Relaxed surfaces of NbCoSi (Pnma)

Miller indices refer to the conventional cell with roughly a = 6.2 Å, b = 3.6 Å, c = 7.0 Å. A slab's termination, or an adsorbate's site, needn't be the most stable one. Unless it was free, the lattice is the bulk crystal's, which may come from another functional.

A (210) slab with C added as an adsorbate (CCo16Nb16Si16), relaxed in RPBE with the first 24 atoms held:
49
Lattice="7.0973 0 0 0 9.6664 0 0 0 23.3703" pbc="T T F"
Si 0.858 0.377 6.1
Si 2.69 5.21 6.1
Nb 2.196 2.667 6.503
Nb 1.353 7.5 6.503
Co 0.488 4.705 6.871
Co 3.06 9.538 6.871
Co 6.69 2.155 7.003
Co 3.955 6.989 7.003
Si 4.425 1.656 7.368
Nb 4.861 4.247 7.395
Si 6.221 6.489 7.368
Nb 5.785 9.081 7.395
Si 0.82 3.22 8.607
Si 2.729 8.053 8.607
Nb 1.275 0.606 8.758
Nb 2.274 5.44 8.758
Co 3.105 2.653 9.133
Co 0.443 7.487 9.133
Co 4.02 0.15 9.308
Co 6.626 4.983 9.308
Nb 5.782 2.148 9.697
Nb 4.864 6.981 9.697
Si 4.371 4.394 9.968
Si 6.274 9.228 9.968
Si 2.726 1.202 10.895
Si 0.855 6.036 10.919
Nb 1.306 3.449 11.156
Nb 2.235 8.297 11.177
Co 0.454 0.624 11.549
Co 3.121 5.454 11.59
Co 3.986 2.927 11.725
Co 6.649 7.755 11.725
Nb 4.821 0.142 12.117
Nb 5.863 4.992 12.098
Si 6.269 2.382 12.26
Si 4.362 7.211 12.307
Nb 2.146 1.39 13.453
Si 2.654 3.91 13.468
Nb 1.432 6.241 13.514
Si 0.744 8.794 13.465
Co 0.416 3.434 13.871
Co 3.024 8.588 13.868
Co 6.581 0.925 14.007
Co 4.154 5.468 14.058
Nb 4.944 2.973 14.38
C 3.435 7.007 14.494
Nb 5.616 7.777 14.477
Si 6.379 5.246 14.74
Si 4.404 0.507 14.794

A (210) slab with C added as an adsorbate (CCo16Nb16Si16), relaxed in RPBE with the first 24 atoms held:
49
Lattice="7.0973 0 0 0 9.6664 0 0 0 23.3703" pbc="T T F"
Si 0.858 0.377 6.1
Si 2.69 5.21 6.1
Nb 2.196 2.667 6.503
Nb 1.353 7.5 6.503
Co 0.488 4.705 6.871
Co 3.06 9.538 6.871
Co 6.69 2.155 7.003
Co 3.955 6.989 7.003
Si 4.425 1.656 7.368
Nb 4.861 4.247 7.395
Si 6.221 6.489 7.368
Nb 5.785 9.081 7.395
Si 0.82 3.22 8.607
Si 2.729 8.053 8.607
Nb 1.275 0.606 8.758
Nb 2.274 5.44 8.758
Co 3.105 2.653 9.133
Co 0.443 7.487 9.133
Co 4.02 0.15 9.308
Co 6.626 4.983 9.308
Nb 5.782 2.148 9.697
Nb 4.864 6.981 9.697
Si 4.371 4.394 9.968
Si 6.274 9.228 9.968
Si 2.723 1.193 10.903
Si 0.843 6.03 10.921
Nb 1.304 3.441 11.167
Nb 2.254 8.27 11.172
Co 0.469 0.613 11.56
Co 3.095 5.456 11.579
Co 3.979 2.94 11.734
Co 6.671 7.763 11.739
Nb 4.834 0.16 12.105
Nb 5.827 4.971 12.093
Si 6.269 2.373 12.255
Si 4.401 7.212 12.263
Nb 2.239 1.36 13.482
Si 2.665 3.936 13.462
Si 0.859 8.808 13.459
Nb 1.241 6.188 13.571
Co 0.404 3.436 13.845
Co 3.145 8.277 13.946
Co 6.606 0.905 14.01
Co 3.959 5.756 14.083
Nb 4.886 2.91 14.358
Nb 5.79 7.765 14.375
Si 4.42 0.4 14.767
Si 6.198 5.185 14.772
C 2.806 6.829 14.891

A (210) slab with O added as an adsorbate (Co16Nb16OSi16), relaxed in RPBE with the first 24 atoms held:
49
Lattice="7.0973 0 0 0 9.6664 0 0 0 23.3703" pbc="T T F"
Si 0.858 0.377 6.1
Si 2.69 5.21 6.1
Nb 2.196 2.667 6.503
Nb 1.353 7.5 6.503
Co 0.488 4.705 6.871
Co 3.06 9.538 6.871
Co 6.69 2.155 7.003
Co 3.955 6.989 7.003
Si 4.425 1.656 7.368
Nb 4.861 4.247 7.395
Si 6.221 6.489 7.368
Nb 5.785 9.081 7.395
Si 0.82 3.22 8.607
Si 2.729 8.053 8.607
Nb 1.275 0.606 8.758
Nb 2.274 5.44 8.758
Co 3.105 2.653 9.133
Co 0.443 7.487 9.133
Co 4.02 0.15 9.308
Co 6.626 4.983 9.308
Nb 5.782 2.148 9.697
Nb 4.864 6.981 9.697
Si 4.371 4.394 9.968
Si 6.274 9.228 9.968
Si 2.722 1.194 10.899
Si 0.835 6.026 10.923
Nb 1.311 3.445 11.179
Nb 2.244 8.258 11.16
Co 0.467 0.62 11.553
Co 3.079 5.441 11.56
Co 3.98 2.935 11.747
Co 6.649 7.765 11.724
Nb 4.827 0.151 12.107
Nb 5.826 4.999 12.123
Si 6.257 2.374 12.251
Si 4.376 7.208 12.264
Si 0.876 8.812 13.418
Nb 2.265 1.347 13.476
Si 2.64 3.973 13.503
Nb 1.23 6.211 13.564
Co 0.392 3.377 13.849
Co 3.126 8.261 13.837
Co 6.595 0.877 13.992
Co 4.062 5.717 14.004
Nb 4.814 2.815 14.347
Nb 5.811 7.706 14.382
Si 4.418 0.294 14.773
Si 6.141 4.988 14.812
O 7.08 6.343 15.379

A (210) slab with O added as an adsorbate (Co16Nb16OSi16), relaxed in RPBE with the first 24 atoms held:
49
Lattice="7.0973 0 0 0 9.6664 0 0 0 23.3703" pbc="T T F"
Si 0.858 0.377 6.1
Si 2.69 5.21 6.1
Nb 2.196 2.667 6.503
Nb 1.353 7.5 6.503
Co 0.488 4.705 6.871
Co 3.06 9.538 6.871
Co 6.69 2.155 7.003
Co 3.955 6.989 7.003
Si 4.425 1.656 7.368
Nb 4.861 4.247 7.395
Si 6.221 6.489 7.368
Nb 5.785 9.081 7.395
Si 0.82 3.22 8.607
Si 2.729 8.053 8.607
Nb 1.275 0.606 8.758
Nb 2.274 5.44 8.758
Co 3.105 2.653 9.133
Co 0.443 7.487 9.133
Co 4.02 0.15 9.308
Co 6.626 4.983 9.308
Nb 5.782 2.148 9.697
Nb 4.864 6.981 9.697
Si 4.371 4.394 9.968
Si 6.274 9.228 9.968
Si 2.74 1.198 10.899
Si 0.828 6.036 10.897
Nb 1.316 3.443 11.167
Nb 2.237 8.287 11.198
Co 0.477 0.601 11.567
Co 3.081 5.449 11.561
Co 3.996 2.944 11.726
Co 6.666 7.775 11.744
Nb 4.836 0.147 12.135
Nb 5.829 4.988 12.105
Si 6.272 2.38 12.259
Si 4.376 7.217 12.275
Nb 2.207 1.341 13.448
Si 2.671 3.92 13.486
Nb 1.327 6.168 13.462
Si 0.832 8.762 13.545
Co 0.424 3.44 13.858
Co 3.105 8.232 13.893
Co 6.609 0.936 13.988
Co 4.049 5.684 13.971
Nb 4.91 2.97 14.377
Nb 5.679 7.727 14.438
Si 4.418 0.486 14.789
Si 6.265 5.199 14.768
O 4.374 8.665 15.667

A (210) slab with O added as an adsorbate (Co16Nb16OSi16), relaxed in RPBE with the first 24 atoms held:
49
Lattice="7.0973 0 0 0 9.6664 0 0 0 23.3703" pbc="T T F"
Si 0.858 0.377 6.1
Si 2.69 5.21 6.1
Nb 2.196 2.667 6.503
Nb 1.353 7.5 6.503
Co 0.488 4.705 6.871
Co 3.06 9.538 6.871
Co 6.69 2.155 7.003
Co 3.955 6.989 7.003
Si 4.425 1.656 7.368
Nb 4.861 4.247 7.395
Si 6.221 6.489 7.368
Nb 5.785 9.081 7.395
Si 0.82 3.22 8.607
Si 2.729 8.053 8.607
Nb 1.275 0.606 8.758
Nb 2.274 5.44 8.758
Co 3.105 2.653 9.133
Co 0.443 7.487 9.133
Co 4.02 0.15 9.308
Co 6.626 4.983 9.308
Nb 5.782 2.148 9.697
Nb 4.864 6.981 9.697
Si 4.371 4.394 9.968
Si 6.274 9.228 9.968
Si 2.729 1.191 10.898
Si 0.833 6.027 10.902
Nb 1.319 3.445 11.167
Nb 2.254 8.264 11.189
Co 0.474 0.596 11.559
Co 3.096 5.461 11.565
Co 3.995 2.931 11.727
Co 6.662 7.768 11.725
Nb 4.831 0.137 12.106
Nb 5.823 4.97 12.078
Si 6.283 2.362 12.254
Si 4.413 7.211 12.345
Nb 2.203 1.35 13.456
Si 2.692 3.947 13.48
Nb 1.327 6.181 13.475
Si 0.837 8.765 13.502
Co 0.433 3.433 13.839
Co 3.13 8.288 13.896
Co 6.605 0.922 14.007
Co 4.054 5.723 14.025
Nb 4.899 2.931 14.358
Si 4.357 0.438 14.72
Si 6.253 5.164 14.709
Nb 5.772 7.799 14.809
O 5.889 7.894 16.533

A (112) slab with C added as an adsorbate (CCo16Nb16Si16), relaxed in RPBE with the first 24 atoms held:
49
Lattice="7.2728 0 0 -3.556 9.5194 0 0 0 23.1289" pbc="T T F"
Si -0.791 4.545 6.14
Si 2.023 2.119 6.2
Co 0.526 6.422 6.416
Nb 4.054 3.766 6.616
Co 1.42 0.032 6.824
Nb 2.466 8.552 6.759
Co 4.083 1.178 6.886
Nb -0.55 2.037 7.072
Si 2.706 5.976 7.1
Si -0.119 8.51 7.096
Co 1.286 4.077 7.225
Nb -2.068 6.689 7.158
Co -1.147 4.352 8.487
Si 0.16 0.035 8.67
Si 4.745 2.515 8.723
Nb 0.674 6.454 8.827
Nb 2.215 1.708 8.867
Co 3.424 7.338 9.075
Co -1.363 8.486 9.138
Nb 1.311 9.406 9.302
Nb 3.349 4.646 9.366
Si 0.847 3.885 9.548
Co -0.523 2.031 9.738
Si -1.852 6.301 9.729
Co 4.248 2.212 10.897
Si 2.011 7.455 10.893
Si 2.874 0.349 11.075
Nb -1.151 4.314 11.297
Nb -3.197 9.111 11.264
Co 1.541 5.274 11.456
Co 4.003 6.413 11.531
Nb 1.507 2.52 11.733
Nb -0.521 7.305 11.783
Si 6.24 1.722 11.941
Si 3.573 4.208 12.005
Co 1.306 9.379 12.128
Co 2.388 0.122 13.388
Si 0.268 5.269 13.442
Nb 2.244 7.038 13.453
Si -2.556 7.759 13.514
Nb 4.217 2.151 13.642
Co -0.342 3.11 13.804
Co 2.209 4.181 13.776
Nb 6.909 0.422 14.036
Nb 4.985 5.162 14.01
Co -0.412 7.295 14.21
Si 1.661 2.072 14.396
Si 0.919 9.126 14.455
C 5.391 3.304 14.784

A (112) slab with C added as an adsorbate (CCo16Nb16Si16), relaxed in RPBE with the first 24 atoms held:
49
Lattice="7.2728 0 0 -3.556 9.5194 0 0 0 23.1289" pbc="T T F"
Si -0.791 4.545 6.14
Si 2.023 2.119 6.2
Co 0.526 6.422 6.416
Nb 4.054 3.766 6.616
Co 1.42 0.032 6.824
Nb 2.466 8.552 6.759
Co 4.083 1.178 6.886
Nb -0.55 2.037 7.072
Si 2.706 5.976 7.1
Si -0.119 8.51 7.096
Co 1.286 4.077 7.225
Nb -2.068 6.689 7.158
Co -1.147 4.352 8.487
Si 0.16 0.035 8.67
Si 4.745 2.515 8.723
Nb 0.674 6.454 8.827
Nb 2.215 1.708 8.867
Co 3.424 7.338 9.075
Co -1.363 8.486 9.138
Nb 1.311 9.406 9.302
Nb 3.349 4.646 9.366
Si 0.847 3.885 9.548
Co -0.523 2.031 9.738
Si -1.852 6.301 9.729
Co 4.236 2.21 10.898
Si 2.012 7.444 10.896
Si 2.881 0.335 11.073
Nb -1.16 4.316 11.324
Nb -3.181 9.095 11.256
Co 1.512 5.263 11.483
Co 4.009 6.413 11.554
Nb 1.515 2.505 11.741
Nb -0.516 7.292 11.799
Si 6.244 1.69 11.895
Si 3.546 4.205 11.967
Co 1.311 9.377 12.143
Co 2.454 0.166 13.403
Si 0.265 5.277 13.527
Nb 2.247 7.076 13.46
Si -2.527 7.801 13.533
Nb 4.335 2.205 13.64
Co -0.305 3.078 13.667
Co 2.257 4.189 13.842
Nb 6.917 0.438 14.026
Nb 4.941 5.204 13.971
Co -0.362 7.344 14.215
Si 1.639 2.054 14.382
Si 0.957 9.187 14.497
C 3.742 3.819 14.845

A (112) slab with O added as an adsorbate (Co16Nb16OSi16), relaxed in RPBE with the first 24 atoms held:
49
Lattice="7.2728 0 0 -3.556 9.5194 0 0 0 23.1289" pbc="T T F"
Si -0.791 4.545 6.14
Si 2.023 2.119 6.2
Co 0.526 6.422 6.416
Nb 4.054 3.766 6.616
Co 1.42 0.032 6.824
Nb 2.466 8.552 6.759
Co 4.083 1.178 6.886
Nb -0.55 2.037 7.072
Si 2.706 5.976 7.1
Si -0.119 8.51 7.096
Co 1.286 4.077 7.225
Nb -2.068 6.689 7.158
Co -1.147 4.352 8.487
Si 0.16 0.035 8.67
Si 4.745 2.515 8.723
Nb 0.674 6.454 8.827
Nb 2.215 1.708 8.867
Co 3.424 7.338 9.075
Co -1.363 8.486 9.138
Nb 1.311 9.406 9.302
Nb 3.349 4.646 9.366
Si 0.847 3.885 9.548
Co -0.523 2.031 9.738
Si -1.852 6.301 9.729
Co 4.237 2.208 10.9
Si 2.014 7.458 10.894
Si 2.873 0.352 11.079
Nb -1.149 4.333 11.297
Nb -3.196 9.11 11.268
Co 1.537 5.274 11.451
Co 4.009 6.401 11.535
Nb 1.499 2.524 11.762
Nb -0.512 7.306 11.791
Si 6.24 1.736 11.937
Si 3.561 4.198 11.989
Co 1.312 9.401 12.132
Co 2.417 0.143 13.391
Si 0.288 5.265 13.445
Nb 2.261 7.046 13.45
Si -2.527 7.754 13.522
Nb 4.255 2.18 13.646
Co -0.37 3.074 13.8
Co 2.211 4.174 13.776
Nb 5.015 5.136 13.927
Nb 6.944 0.396 14.001
Co -0.38 7.296 14.216
Si 1.658 2.079 14.414
Si 0.944 9.156 14.461
O 5.227 3.422 14.906
